Relaxed point defects in RbAgZrTe3 (P21/m)

Each is one defect in a periodic cell, named by the atoms that it adds and removes. Nearby atoms may have rearranged, and its site needn't be the most stable one. Unless it was free, the lattice is the bulk crystal's, which may come from another functional.

Zr in place of one Rb atom (Ag8Rb7Te24Zr9, charge +3), loosely relaxed in r2SCAN:
48
Lattice="-5.206 0 -10.0883 9.2948 -8.5417 0.0325 -9.2948 -8.5417 -0.0325" pbc="T T T"
Te -7.629 -2.997 -9.455
Te -7.611 -11.957 -9.445
Te -8.107 -7.49 -9.358
Te 1.425 -7.478 -9.429
Ag -9.444 -10.085 -9.052
Ag -9.435 -4.899 -9.072
Ag -0.404 -9.592 -9.023
Ag -0.385 -5.356 -9.021
Zr -10.822 -7.495 -8.627
Rb -3.854 -11.896 -7.863
Rb -3.779 -7.475 -7.893
Rb -3.833 -3.053 -7.85
Zr 0.765 -7.491 -6.691
Zr -8.317 -11.978 -6.649
Zr 0.949 -11.542 -6.632
Te -1.162 -14.022 -6.497
Te -10.449 -9.45 -6.515
Te -6.356 -5.281 -6.452
Te -6.376 -14.018 -6.352
Te -6.371 -9.651 -6.448
Te -1.192 -9.655 -6.355
Te -1.177 -5.294 -6.354
Te 2.91 -9.5 -6.324
Zr -8.194 -7.452 -6.264
Te -4.138 -7.472 -3.973
Te -4.2 -11.782 -3.748
Te 1.064 -11.82 -3.67
Te 0.988 -7.467 -3.67
Te -4.207 -3.162 -3.743
Te 1.069 -3.132 -3.655
Te 5.019 -7.479 -3.622
Zr -6.103 -9.668 -3.51
Te -8.181 -7.474 -3.466
Zr -6.109 -5.274 -3.498
Zr 3.03 -9.559 -3.334
Zr 3.044 -5.377 -3.329
Rb -1.608 -13.937 -2.282
Rb -1.603 -1.011 -2.28
Rb -1.527 -9.653 -2.197
Rb -1.533 -5.291 -2.21
Ag -4.826 -7.471 -1.424
Ag -4.927 -11.859 -1.081
Ag 4.353 -11.636 -1.046
Ag 4.192 -7.485 -0.96
Te 2.395 -9.675 -0.565
Te 2.417 -5.281 -0.562
Te 2.701 -13.991 -0.502
Te -6.592 -9.503 -0.534

Zr in place of one Rb atom (Ag8Rb7Te24Zr9, charge +2, atomic moments summing to 0.7 μB), loosely relaxed in r2SCAN:
48
Lattice="-5.206 0 -10.0883 9.2948 -8.5417 0.0325 -9.2948 -8.5417 -0.0325" pbc="T T T"
Te -7.607 -11.952 -9.445
Te -8.05 -7.48 -9.449
Te 1.426 -7.476 -9.416
Te -7.623 -2.99 -9.445
Ag -9.431 -10.067 -9.031
Ag -0.407 -9.589 -9.012
Ag -0.386 -5.351 -9.016
Ag -9.421 -4.906 -9.041
Zr -10.799 -7.488 -8.585
Rb -3.862 -11.894 -7.859
Rb -3.787 -7.473 -7.864
Rb -3.847 -3.06 -7.85
Zr 0.762 -7.486 -6.672
Zr -8.308 -11.936 -6.649
Zr 0.961 -11.576 -6.623
Te -1.194 -13.967 -6.465
Te -6.362 -9.653 -6.452
Te -10.479 -9.518 -6.489
Zr -8.343 -7.464 -6.519
Te -6.358 -5.288 -6.455
Te -6.377 -14.012 -6.344
Te -1.181 -9.657 -6.342
Te 2.908 -9.504 -6.313
Te -1.17 -5.29 -6.348
Te -4.107 -7.476 -3.969
Te -4.183 -11.784 -3.707
Te 1.059 -11.824 -3.652
Te 1.001 -7.468 -3.658
Te -4.189 -3.165 -3.694
Te -8.192 -7.477 -3.579
Te 5.037 -7.48 -3.601
Te 1.068 -3.132 -3.646
Zr -6.124 -9.626 -3.545
Zr -6.132 -5.321 -3.545
Zr 3.052 -9.583 -3.324
Zr 3.064 -5.359 -3.324
Rb -1.571 -13.955 -2.275
Rb -1.569 -0.998 -2.28
Rb -1.525 -9.662 -2.22
Rb -1.53 -5.281 -2.229
Ag -4.849 -7.475 -1.428
Ag -4.946 -11.856 -1.05
Ag 4.337 -11.634 -1.008
Ag 4.191 -7.484 -0.949
Te 2.384 -9.666 -0.554
Te 2.406 -5.292 -0.554
Te 2.714 -13.991 -0.486
Te -6.586 -9.505 -0.52

Zr in place of one Ag atom (Ag7Rb8Te24Zr9, charge +3), relaxed in r2SCAN:
48
Lattice="-5.206 0 -10.0883 9.2948 -8.5417 0.0325 -9.2948 -8.5417 -0.0325" pbc="T T T"
Te -7.677 -11.738 -9.454
Te -7.684 -7.471 -9.468
Te 1.327 -7.474 -9.478
Te -7.669 -3.208 -9.453
Ag -9.515 -9.592 -9.054
Ag -9.51 -5.351 -9.058
Ag -0.291 -9.762 -9.007
Ag -0.292 -5.191 -9.004
Rb -3.625 -16.016 -7.86
Rb -3.755 -11.759 -7.846
Rb -3.799 -7.483 -7.768
Rb -3.762 -3.199 -7.847
Zr 0.941 -11.802 -6.673
Zr -8.366 -11.697 -6.709
Zr -8.357 -7.482 -6.715
Te -6.33 -13.96 -6.548
Te 2.965 -9.527 -6.515
Zr 0.758 -7.475 -6.482
Te -1.056 -13.87 -6.372
Te -1.105 -9.664 -6.351
Te -10.352 -9.621 -6.4
Te -1.112 -5.288 -6.35
Te -6.331 -9.62 -6.347
Te -6.328 -5.339 -6.343
Te -4.121 -3.205 -3.754
Te -4.127 -11.731 -3.747
Zr 3.025 -9.831 -3.698
Te -8.141 -7.465 -3.72
Te -4.08 -7.477 -3.677
Zr 3.033 -5.112 -3.7
Te 1.08 -11.812 -3.635
Te 1.104 -7.473 -3.64
Te 5.066 -7.476 -3.61
Te 1.078 -3.139 -3.644
Zr -6.077 -9.539 -3.367
Zr -6.063 -5.395 -3.365
Rb -1.457 -13.877 -2.26
Rb -1.479 -9.614 -2.207
Rb -1.484 -5.33 -2.215
Rb -1.437 -1.059 -2.234
Ag 4.461 -11.823 -1.026
Ag -4.84 -11.663 -1.05
Ag -4.912 -7.481 -1.003
Zr 4.254 -7.476 -0.991
Te 2.573 -13.861 -0.581
Te -6.732 -9.637 -0.613
Te 2.593 -9.625 -0.64
Te 2.596 -5.326 -0.64

Zr in place of one Ag atom (Ag7Rb8Te24Zr9, charge +2, atomic moments summing to 0.6 μB), loosely relaxed in r2SCAN:
48
Lattice="-5.206 0 -10.0883 9.2948 -8.5417 0.0325 -9.2948 -8.5417 -0.0325" pbc="T T T"
Te -7.694 -11.74 -9.453
Te -7.682 -7.46 -9.476
Te 1.286 -7.436 -9.497
Te -7.678 -3.193 -9.471
Ag -9.52 -9.583 -9.069
Ag -9.51 -5.346 -9.074
Ag -0.309 -9.754 -9.024
Ag -0.349 -5.159 -8.992
Rb -3.664 -15.985 -7.858
Rb -3.768 -11.773 -7.825
Rb -3.798 -7.486 -7.759
Rb -3.764 -3.171 -7.804
Zr 0.92 -11.777 -6.684
Zr -8.383 -11.716 -6.685
Zr -8.36 -7.492 -6.719
Te -6.355 -13.936 -6.476
Te 2.955 -9.533 -6.539
Zr 0.822 -7.423 -6.476
Te -1.062 -13.875 -6.387
Te -10.374 -9.595 -6.42
Te -6.327 -9.624 -6.361
Te -1.095 -9.642 -6.358
Te -6.336 -5.331 -6.36
Te -1.126 -5.286 -6.325
Te -4.104 -3.238 -3.76
Te 1.1 -11.812 -3.651
Te -4.091 -11.74 -3.712
Zr 3.064 -9.823 -3.716
Te -8.142 -7.472 -3.728
Te -4.075 -7.491 -3.674
Te 5.135 -7.528 -3.673
Te 1.122 -3.171 -3.674
Te 1.121 -7.501 -3.622
Zr 3.153 -5.239 -3.513
Zr -6.098 -9.599 -3.379
Zr -6.065 -5.415 -3.38
Rb -1.44 -13.888 -2.256
Rb -1.391 -1.083 -2.25
Rb -1.484 -9.616 -2.209
Rb -1.447 -5.328 -2.227
Ag 4.456 -11.829 -1.037
Ag -4.861 -11.668 -1.041
Ag -4.915 -7.483 -1.009
Zr 4.216 -7.409 -1.045
Te 2.599 -9.619 -0.674
Te 2.562 -13.86 -0.587
Te -6.75 -9.619 -0.615
Te 2.493 -5.267 -0.594

One Rb vacancy (Ag18Rb17Te54Zr18, charge -1), relaxed in r2SCAN:
107
Lattice="9.2948 -12.8126 0.0325 -13.3837 0 10.0233 -5.206 -12.8126 -10.0883" pbc="T T T"
Ag -0.257 -18.135 -9.071
Rb -3.773 -15.851 -7.838
Zr 0.884 -24.553 -6.7
Zr 0.909 -20.313 -6.687
Zr 0.906 -16.004 -6.714
Te -1.123 -22.406 -6.397
Te -1.081 -18.135 -6.412
Te -1.067 -13.859 -6.424
Te -6.366 -13.836 -6.371
Te 2.93 -22.462 -6.34
Te 2.948 -18.175 -6.342
Te -4.091 -24.563 -3.717
Te -8.138 -20.299 -3.747
Te -4.109 -20.278 -3.694
Te 1.125 -20.28 -3.703
Te -8.166 -16.022 -3.732
Te -4.132 -16.004 -3.673
Te 1.142 -16.014 -3.725
Te -8.188 -11.742 -3.733
Te -4.142 -11.745 -3.676
Te 1.145 -11.745 -3.728
Te -4.128 -7.484 -3.676
Te 5.18 -16.013 -3.633
Zr -6.084 -22.428 -3.37
Zr -6.118 -18.151 -3.38
Zr 3.178 -18.151 -3.358
Zr -6.14 -13.867 -3.386
Zr 3.178 -13.879 -3.351
Zr -6.139 -9.619 -3.392
Rb -10.727 -18.169 -2.273
Rb -1.443 -18.134 -2.259
Rb -10.736 -13.892 -2.284
Rb -1.447 -13.879 -2.269
Rb -10.739 -9.599 -2.289
Rb -1.446 -9.611 -2.263
Rb -1.437 -5.338 -2.247
Ag -14.239 -15.995 -1.062
Ag -14.182 -11.753 -1.081
Ag -4.936 -20.314 -1.033
Ag -4.965 -16.029 -1.013
Ag 4.327 -16.015 -0.979
Ag -4.974 -11.751 -1.02
Ag 4.315 -11.745 -0.974
Ag -4.97 -7.482 -1.019
Te -16.042 -13.842 -0.653
Te -6.741 -22.465 -0.624
Te -6.779 -18.187 -0.617
Te -6.801 -13.896 -0.611
Te 2.478 -13.886 -0.593
Te -6.808 -9.612 -0.619
Te 2.48 -9.599 -0.584
Te -6.797 -5.34 -0.625
Te 2.506 -5.31 -0.587
Te -11.823 -20.294 0.564
Te -2.489 -20.283 0.586
Te -11.789 -16.02 0.55
Te -2.519 -16.01 0.589
Te -11.761 -11.745 0.553
Te -2.521 -11.74 0.581
Te 6.737 -11.743 0.63
Te -2.524 -7.47 0.582
Te -2.531 -3.191 0.594
Ag -13.609 -9.619 0.946
Ag -4.337 -18.164 0.983
Ag -13.614 -13.869 0.95
Ag -4.358 -13.876 0.99
Ag 4.912 -13.876 1.034
Ag -4.364 -9.608 0.985
Ag 4.916 -9.601 1.035
Ag -4.359 -5.334 0.995
Rb -7.872 -20.458 2.215
Rb -7.863 -16.047 2.217
Rb -7.849 -11.753 2.213
Rb 1.423 -11.74 2.25
Rb -7.856 -7.472 2.222
Rb 1.43 -16.024 2.255
Rb 1.431 -7.441 2.253
Zr -12.466 -11.758 3.301
Zr -3.174 -11.751 3.349
Zr -12.477 -7.52 3.311
Zr -3.183 -16.034 3.353
Zr -3.178 -7.464 3.351
Zr -3.176 -3.164 3.368
Te -5.172 -18.181 3.639
Te -14.457 -9.644 3.594
Te -10.415 -13.893 3.682
Te -5.176 -13.885 3.654
Te -1.15 -13.889 3.714
Te -10.417 -9.615 3.691
Te -5.167 -9.609 3.651
Te -1.142 -9.605 3.709
Te -10.445 -5.346 3.692
Te -5.172 -5.331 3.657
Te -1.148 -5.319 3.716
Te -5.208 -1.071 3.663
Te -2.924 -11.744 6.336
Te -12.243 -7.473 6.305
Te -12.233 -3.189 6.31
Te -8.215 -11.745 6.397
Te -8.212 -7.481 6.395
Te -8.202 -3.214 6.365
Zr -10.209 -9.603 6.681
Zr -10.204 -5.329 6.678
Zr -10.178 -1.057 6.688
Rb -5.5 -13.874 7.841
Rb -5.498 -9.622 7.839
Ag -9.059 -7.466 9.049
